Relaxed crystal structures

LaTiTaO6 (P-31c), relaxed in r2SCAN:
{"group": "P-31c", "cell": {"a": 5.216, "c": 10.332}, "sites": [["La", "2b", 0, 0, 0], ["Ti", "2c", "1/3", "2/3", 0.25], ["Ta", "2d", "2/3", "1/3", 0.25], ["O", "12i", 0.3725, 0.9969, 0.1444]]}

LaTiTaO6 (C2), relaxed in r2SCAN:
{"group": "C2", "cell": {"a": 11.226, "b": 8.862, "c": 5.271, "beta": 115.09}, "sites": [["La", "2a", 0, 0, 0], ["La", "2b", 0, 0.3877, 0.5], ["Ti", "4c", 0.2365, 0.7765, 0.7023], ["Ta", "4c", 0.2335, 0.6122, 0.1989], ["O", "4c", 0.1405, 0.2341, 0.9007], ["O", "4c", 0.1411, 0.1531, 0.3996], ["O", "4c", 0.1412, 0.4479, 0.2732], ["O", "4c", 0.1413, 0.6154, 0.7887], ["O", "4c", 0.1418, 0.7753, 0.2943], ["O", "4c", 0.146, 0.9363, 0.7787]]}

LaTiNbO6 (C2), relaxed in r2SCAN:
{"group": "C2", "cell": {"a": 11.189, "b": 8.858, "c": 5.274, "beta": 115.06}, "sites": [["La", "2a", 0, 0, 0], ["La", "2b", 0, 0.3794, 0.5], ["Ti", "4c", 0.236, 0.7737, 0.7023], ["Nb", "4c", 0.2303, 0.6095, 0.1954], ["O", "4c", 0.1405, 0.2298, 0.9041], ["O", "4c", 0.141, 0.1517, 0.4029], ["O", "4c", 0.1404, 0.4453, 0.2724], ["O", "4c", 0.1406, 0.6118, 0.7865], ["O", "4c", 0.1411, 0.7733, 0.2931], ["O", "4c", 0.1461, 0.9329, 0.7785]]}
